Relaxed point defects in AlLiMg4CuAgIn2S10 (P1)

Each is one defect in a periodic cell, named by the atoms that it adds and removes. Nearby atoms may have rearranged, and its site needn't be the most stable one. Unless it was free, the lattice is the bulk crystal's, which may come from another functional.

In in place of one Al atom (Ag3Al2Cu3In7Li3Mg12S30, charge -2), loosely relaxed in r2SCAN:
60
Lattice="2.1415 -10.2971 -0.0336 -9.2095 -5.1063 0.0329 -2.5548 -5.0441 -12.5534" pbc="T T T"
Al -7.257 -15.371 -12.474
Al -4.826 -10.111 -12.501
S -6.167 -17.256 -11.903
S -3.849 -12.06 -11.912
S -10.361 -12.467 -11.836
In -2.954 -5.44 -11.846
Mg -3.798 -16.706 -11.4
Mg -8.191 -11.71 -11.269
Mg -1.485 -11.575 -11.266
S -4.693 -8.59 -10.8
S -7.072 -13.867 -10.746
S -9.322 -18.484 -10.561
Cu -4.907 -13.188 -10.11
Cu -2.424 -8.103 -10.058
Cu -7.122 -18.246 -10.02
S -3.923 -15.183 -9.489
S -8.301 -10.04 -9.477
S -1.515 -10.098 -9.35
In -3.572 -4.629 -9.052
In -5.924 -9.67 -8.857
In -8.331 -14.907 -8.77
S -4.882 -11.794 -8.282
S -7.151 -16.934 -8.155
S -2.475 -6.702 -8.216
Mg -4.924 -16.292 -7.573
Mg -9.451 -11.185 -7.611
Mg -2.618 -11.313 -7.539
S -1.478 -13.375 -7.011
S -5.883 -8.07 -6.977
S -8.292 -13.23 -6.94
Li 0.811 -12.837 -6.412
Li -5.981 -12.776 -6.346
Li -3.572 -7.656 -6.324
S -9.341 -9.661 -5.689
S -4.887 -14.826 -5.636
S -2.534 -9.76 -5.624
Mg -7.022 -9.189 -5.128
Mg -0.212 -9.227 -5.08
Mg -4.708 -4.096 -5.08
S 0.899 -11.29 -4.594
S -6.003 -11.264 -4.477
S -3.579 -6.127 -4.456
In -1.299 -5.618 -3.84
In -6.087 -15.873 -3.721
In -3.731 -10.817 -3.743
S -7.062 -7.723 -3.208
S -0.215 -7.707 -3.169
S -2.698 -12.964 -3.145
Ag -2.399 -2.124 -2.659
Ag -6.926 -12.52 -2.473
Ag -4.756 -7.015 -2.417
S -3.734 -9.292 -1.716
S -1.151 -4.19 -1.737
S -5.998 -14.671 -1.585
Mg -3.758 -13.865 -1.152
Mg -7.963 -8.747 -1.227
Mg -1.399 -8.602 -1.247
S -0.421 -10.697 -0.875
S -6.812 -10.772 -0.543
S -4.423 -5.444 -0.454

In in place of one Al atom (Ag3Al2Cu3In7Li3Mg12S30, charge -1, atomic moments summing to 0.6 μB), relaxed in r2SCAN:
60
Lattice="2.1415 -10.2971 -0.0336 -9.2095 -5.1063 0.0329 -2.5548 -5.0441 -12.5534" pbc="T T T"
Al -7.249 -15.389 -12.458
Al -4.831 -10.138 -12.495
In -2.69 -5.248 -12.237
S -6.215 -17.302 -11.867
S -3.852 -12.084 -11.903
S -10.404 -12.45 -11.823
Mg -3.856 -16.804 -11.352
Mg -8.194 -11.741 -11.267
Mg -1.512 -11.618 -11.238
S -4.712 -8.613 -10.789
S -7.052 -13.883 -10.736
S -0.223 -13.539 -10.557
Cu -4.872 -13.231 -10.11
Cu -2.492 -8.098 -10.093
Cu -7.206 -18.331 -10.008
S -3.824 -15.219 -9.503
S -8.322 -10.075 -9.478
S -1.525 -10.084 -9.372
In -8.346 -14.895 -8.77
In -1.451 -14.829 -8.831
In -5.951 -9.71 -8.842
S -4.876 -11.822 -8.293
S -2.519 -6.666 -8.283
S -7.178 -16.943 -8.194
Mg -4.931 -16.325 -7.62
Mg -9.481 -11.187 -7.608
Mg -2.646 -11.241 -7.531
S -5.905 -8.089 -6.988
S -1.457 -13.264 -6.903
S -8.311 -13.226 -6.95
Li -5.992 -12.783 -6.372
Li -3.6 -7.634 -6.352
Li -8.346 -17.915 -6.337
S -4.864 -14.83 -5.706
S -9.359 -9.675 -5.679
S -2.537 -9.704 -5.628
Mg -7.037 -9.191 -5.122
Mg -0.209 -9.22 -5.084
Mg -4.716 -4.085 -5.034
S 0.902 -11.275 -4.554
S -5.985 -11.26 -4.521
S -3.595 -6.129 -4.472
In -6.044 -15.898 -3.811
In -3.729 -10.805 -3.774
In -1.318 -5.632 -3.828
S -7.064 -7.731 -3.185
S -0.235 -7.73 -3.15
S -2.625 -12.909 -3.144
Ag -2.338 -2.076 -2.563
Ag -7.005 -12.361 -2.498
Ag -4.728 -7.062 -2.432
S -5.917 -14.539 -1.741
S -3.721 -9.334 -1.706
S -1.163 -4.208 -1.726
Mg -7.985 -8.769 -1.211
Mg -1.402 -8.628 -1.224
Mg -5.797 -3.551 -1.141
S -0.374 -10.705 -0.723
S -6.82 -10.78 -0.479
S -4.426 -5.478 -0.459

Mg in place of one Li atom (Ag6Al6Cu6In12Li5Mg25S60, charge +1), relaxed in r2SCAN:
120
Lattice="13.707 -0.0563 -0.0664 6.6547 0.0622 -12.5864 -6.639 15.4598 0.0671" pbc="T T T"
Al 15.907 5.145 -12.538
Al 9.054 5.167 -12.505
Al 4.562 10.339 -12.472
Al 11.415 10.313 -12.5
Al 6.914 15.471 -12.466
Al 0.072 15.495 -12.448
S 16.938 3.219 -11.956
S 10.085 3.244 -11.906
S 5.589 8.41 -11.884
S 12.442 8.384 -11.916
S 7.945 13.548 -11.889
S 1.094 13.574 -11.849
Mg 5.594 3.696 -11.32
Mg 12.459 3.669 -11.346
Mg 7.954 8.843 -11.311
Mg 14.807 8.81 -11.336
Mg 3.462 13.992 -11.28
Mg 10.309 13.963 -11.305
S 13.663 1.548 -10.839
S 6.809 1.577 -10.806
S 9.166 6.707 -10.803
S 16.016 6.68 -10.844
S 11.516 11.848 -10.8
S 4.663 11.872 -10.77
Cu 15.862 2.12 -10.177
Cu 9.008 2.116 -10.143
Cu 4.508 7.305 -10.103
Cu 11.368 7.28 -10.135
Cu 6.868 12.435 -10.107
Cu 13.717 12.41 -10.139
S 10.052 0.142 -9.517
S 16.895 0.122 -9.547
S 5.537 5.295 -9.492
S 12.404 5.279 -9.53
S 7.901 10.44 -9.487
S 1.049 10.474 -9.451
In 5.564 0.469 -8.878
In 12.431 0.471 -8.872
In 14.777 5.619 -8.868
In 7.893 5.693 -8.854
In 3.422 10.8 -8.803
In 10.273 10.775 -8.83
S 15.877 3.51 -8.347
S 9.032 3.559 -8.32
S 4.528 8.699 -8.279
S 11.382 8.675 -8.313
S 6.89 13.833 -8.283
S 0.037 13.859 -8.236
Mg 4.39 4.218 -7.604
Mg 11.317 4.17 -7.64
Mg 6.764 9.335 -7.604
Mg 13.623 9.298 -7.636
Mg 2.293 14.444 -7.598
Mg 9.129 14.442 -7.597
S 5.602 2.135 -6.99
S 12.458 2.113 -7.027
S 1.114 7.308 -6.96
S 7.968 7.282 -6.984
S 10.325 12.409 -6.986
S 3.479 12.432 -6.948
Mg 7.931 2.601 -6.365
Li 14.779 2.567 -6.411
Li 10.287 7.74 -6.375
Li 3.429 7.761 -6.341
Li -1.07 12.901 -6.305
Li 5.798 12.88 -6.344
S 9.052 0.519 -5.699
S 15.891 0.501 -5.74
S 4.553 5.687 -5.664
S 11.404 5.669 -5.711
S 6.914 10.823 -5.665
S 0.057 10.853 -5.633
Mg 4.48 1.027 -5.06
Mg 11.416 1.005 -5.123
Mg 6.851 6.217 -5.093
Mg 13.736 6.156 -5.129
Mg 2.376 11.319 -5.063
Mg 9.234 11.301 -5.091
S 1.098 4.14 -4.478
S 7.968 4.136 -4.482
S 10.318 9.241 -4.501
S 3.467 9.267 -4.463
S 5.816 14.396 -4.471
S -1.042 14.441 -4.447
In 3.362 4.618 -3.789
In 10.294 4.59 -3.808
In 5.737 9.747 -3.791
In -1.117 9.767 -3.761
In 8.093 14.862 -3.793
In 1.211 14.876 -3.714
S 11.358 2.468 -3.173
S 4.502 2.523 -3.141
S 6.866 7.646 -3.132
S 0.01 7.67 -3.108
S 2.378 12.805 -3.109
S 9.223 12.775 -3.137
Ag 9.244 8.257 -2.459
Ag 0.045 3.14 -2.431
Ag 6.863 3.096 -2.432
Ag 2.388 8.273 -2.425
Ag -2.108 13.429 -2.39
Ag 4.758 13.403 -2.416
S 1.143 0.909 -1.697
S 7.999 0.887 -1.723
S 3.494 6.04 -1.682
S 10.35 6.021 -1.723
S -0.998 11.204 -1.658
S 5.857 11.175 -1.685
Mg 10.328 1.536 -1.196
Mg 3.465 1.575 -1.171
Mg 5.816 6.718 -1.17
Mg 8.181 11.838 -1.17
Mg -1.022 6.745 -1.14
Mg 1.325 11.862 -1.138
S 7.1 4.732 -0.502
S 0.247 4.755 -0.459
S 2.609 9.889 -0.458
S 9.46 9.861 -0.485
S 4.966 15.025 -0.448
S -1.892 15.059 -0.427

Li in place of one Mg atom (Ag6Al6Cu6In12Li7Mg23S60, charge -1), relaxed in r2SCAN:
120
Lattice="13.707 -0.0563 -0.0664 6.6547 0.0622 -12.5864 -6.639 15.4598 0.0671" pbc="T T T"
Al 9.064 5.141 -12.493
Al 15.886 5.152 -12.547
Al 4.564 10.342 -12.468
Al 11.423 10.312 -12.501
Al 0.072 15.513 -12.437
Al 6.928 15.491 -12.443
S 16.951 3.23 -11.957
S 10.076 3.256 -11.904
S 5.597 8.421 -11.883
S 12.444 8.392 -11.92
S 7.957 13.539 -11.895
S 1.102 13.58 -11.855
Mg 5.599 3.707 -11.309
Li 12.437 3.672 -11.338
Mg 7.968 8.833 -11.301
Mg 14.814 8.783 -11.335
Mg 3.471 14.02 -11.267
Mg 10.314 13.982 -11.312
S 13.678 1.558 -10.857
S 6.804 1.577 -10.799
S 9.154 6.714 -10.805
S 16.024 6.679 -10.828
S 4.668 11.881 -10.77
S 11.526 11.858 -10.805
Cu 15.855 2.102 -10.179
Cu 9.015 2.156 -10.144
Cu 4.516 7.303 -10.099
Cu 11.377 7.271 -10.124
Cu 0.033 12.47 -10.066
Cu 6.877 12.453 -10.098
S 12.381 5.281 -9.552
S 16.911 0.109 -9.549
S 10.058 0.152 -9.512
S 5.556 5.307 -9.479
S 7.911 10.449 -9.484
S 1.059 10.464 -9.454
In 12.457 0.52 -8.921
In 14.709 5.587 -8.893
In 5.572 0.504 -8.828
In 7.935 5.637 -8.833
In 3.428 10.806 -8.798
In 10.283 10.79 -8.828
S 15.886 3.518 -8.352
S 9.027 3.538 -8.295
S 4.542 8.711 -8.277
S 11.385 8.694 -8.311
S 6.88 13.852 -8.272
S 0.053 13.868 -8.239
Mg 11.295 4.173 -7.682
Mg 4.407 4.194 -7.601
Mg 6.785 9.323 -7.602
Mg 13.638 9.273 -7.636
Mg 2.3 14.493 -7.571
Mg 9.121 14.465 -7.605
S 5.612 2.146 -6.986
S 12.469 2.118 -7.029
S 1.125 7.295 -6.965
S 7.967 7.28 -6.982
S 10.327 12.427 -6.982
S 3.477 12.438 -6.95
Li 7.933 2.593 -6.368
Li 14.786 2.572 -6.417
Li 10.291 7.727 -6.379
Li 3.434 7.749 -6.343
Li -1.054 12.918 -6.308
Li 5.796 12.897 -6.338
S 9.059 0.527 -5.697
S 15.913 0.506 -5.733
S 4.558 5.691 -5.658
S 11.414 5.662 -5.708
S 6.916 10.828 -5.667
S 0.06 10.849 -5.637
Mg 4.527 1.045 -5.084
Mg 11.385 1.022 -5.14
Mg 13.736 6.139 -5.142
Mg 6.878 6.169 -5.086
Mg 2.38 11.333 -5.061
Mg 9.237 11.312 -5.093
S 1.117 4.139 -4.467
S 7.964 4.11 -4.502
S 10.317 9.249 -4.501
S 3.468 9.276 -4.469
S 5.831 14.419 -4.468
S -1.024 14.438 -4.441
In 3.39 4.605 -3.774
In 10.24 4.585 -3.834
In 5.746 9.729 -3.792
In -1.111 9.761 -3.764
In 8.105 14.886 -3.785
In 1.247 14.914 -3.747
S 11.364 2.483 -3.177
S 4.521 2.508 -3.135
S 6.856 7.635 -3.123
S 0.013 7.667 -3.11
S 2.371 12.802 -3.11
S 9.226 12.78 -3.138
Ag 9.243 8.236 -2.459
Ag 0.039 3.144 -2.421
Ag 6.898 3.165 -2.416
Ag 2.396 8.268 -2.423
Ag -2.097 13.443 -2.392
Ag 4.751 13.412 -2.432
S 1.163 0.912 -1.684
S 8.003 0.884 -1.721
S 3.493 6.048 -1.682
S 10.365 6.013 -1.73
S -0.994 11.2 -1.658
S 5.858 11.18 -1.69
Mg 10.32 1.562 -1.204
Mg 8.186 11.846 -1.171
Mg 3.496 1.613 -1.129
Mg -1.032 6.739 -1.139
Mg 5.841 6.653 -1.137
Mg 1.331 11.874 -1.142
S 0.238 4.772 -0.457
S 2.613 9.9 -0.458
S 9.461 9.866 -0.486
S 4.97 15.034 -0.463
S 7.108 4.722 -0.446
S -1.88 15.05 -0.427

Mg in place of one Al atom (Ag6Al5Cu6In12Li6Mg25S60, charge -1), relaxed in r2SCAN:
120
Lattice="13.707 -0.0563 -0.0664 6.6547 0.0622 -12.5864 -6.639 15.4598 0.0671" pbc="T T T"
Al 9.046 5.155 -12.501
Al 15.909 5.151 -12.536
Al 4.565 10.318 -12.458
Al 11.421 10.331 -12.506
Al 6.9 15.468 -12.477
Mg 0.057 15.478 -12.431
S 16.923 3.228 -11.957
S 10.085 3.235 -11.918
S 5.604 8.394 -11.881
S 12.436 8.392 -11.915
S 7.911 13.535 -11.884
S 1.175 13.433 -11.817
Mg 5.584 3.7 -11.272
Mg 12.443 3.664 -11.341
Mg 7.967 8.825 -11.306
Mg 14.804 8.81 -11.331
Mg 3.453 13.96 -11.273
Mg 10.28 13.991 -11.318
S 13.656 1.547 -10.839
S 9.157 6.697 -10.802
S 16.013 6.688 -10.835
S 4.683 11.84 -10.754
S 11.515 11.854 -10.8
S 6.793 1.678 -10.697
Cu 15.863 2.108 -10.169
Cu 9.001 2.151 -10.101
Cu 4.507 7.316 -10.096
Cu 11.359 7.272 -10.136
Cu 0.031 12.449 -10.055
Cu 6.873 12.421 -10.093
S 10.049 0.14 -9.525
S 16.901 0.118 -9.539
S 5.539 5.331 -9.465
S 12.407 5.276 -9.519
S 7.909 10.424 -9.483
S 1.042 10.435 -9.422
In 12.415 0.467 -8.867
In 14.779 5.615 -8.864
In 5.577 0.551 -8.835
In 7.915 5.632 -8.821
In 3.413 10.802 -8.793
In 10.286 10.775 -8.842
S 15.887 3.518 -8.349
S 9.056 3.559 -8.28
S 4.529 8.707 -8.269
S 11.379 8.667 -8.309
S 6.894 13.829 -8.281
S 0.011 13.879 -8.238
Mg 4.423 4.183 -7.589
Mg 11.294 4.165 -7.622
Mg 6.773 9.315 -7.602
Mg 13.617 9.278 -7.618
Mg 2.258 14.485 -7.586
Mg 9.141 14.451 -7.614
S 12.474 2.111 -7.024
S 1.116 7.303 -6.95
S 7.967 7.279 -6.983
S 3.465 12.445 -6.957
S 10.322 12.4 -6.992
S 5.609 2.158 -6.949
Li 7.933 2.587 -6.371
Li 14.795 2.554 -6.418
Li 10.282 7.724 -6.374
Li 3.43 7.762 -6.336
Li -1.068 12.924 -6.31
Li 5.792 12.884 -6.35
S 15.925 0.496 -5.775
S 9.062 0.523 -5.708
S 4.548 5.706 -5.668
S 11.417 5.677 -5.696
S 6.907 10.816 -5.673
S 0.047 10.849 -5.63
Mg 4.517 1.036 -5.091
Mg 11.387 0.993 -5.122
Mg 6.868 6.179 -5.093
Mg 13.733 6.153 -5.122
Mg 2.372 11.334 -5.068
Mg 9.227 11.306 -5.097
S 7.965 4.126 -4.516
S 1.109 4.152 -4.498
S 10.317 9.242 -4.51
S 3.462 9.277 -4.468
S 5.854 14.4 -4.5
S -1.038 14.432 -4.434
In 3.379 4.599 -3.802
In 10.242 4.568 -3.833
In 5.735 9.753 -3.784
In 1.24 14.9 -3.769
In 8.125 14.905 -3.799
In -1.122 9.771 -3.747
S 4.541 2.529 -3.151
S 11.353 2.474 -3.172
S 9.216 12.766 -3.161
S 6.85 7.642 -3.137
S 0.009 7.672 -3.097
S 2.353 12.796 -3.122
Ag 0.046 3.126 -2.451
Ag 6.902 3.145 -2.46
Ag 9.241 8.229 -2.475
Ag 2.394 8.273 -2.423
Ag -2.119 13.431 -2.393
Ag 4.757 13.44 -2.449
S 1.212 0.952 -1.801
S 7.945 0.891 -1.739
S 3.484 6.034 -1.687
S 10.351 6.009 -1.725
S 5.868 11.186 -1.69
S -0.999 11.198 -1.643
Mg 10.283 1.521 -1.206
Mg 3.467 1.568 -1.209
Mg 5.804 6.719 -1.169
Mg 8.223 11.829 -1.162
Mg -1.03 6.72 -1.136
Mg 1.329 11.878 -1.144
S 0.238 4.748 -0.452
S 7.092 4.751 -0.479
S 9.477 9.811 -0.493
S 2.608 9.897 -0.453
S 4.808 15.007 -0.485
S -1.902 15.048 -0.42
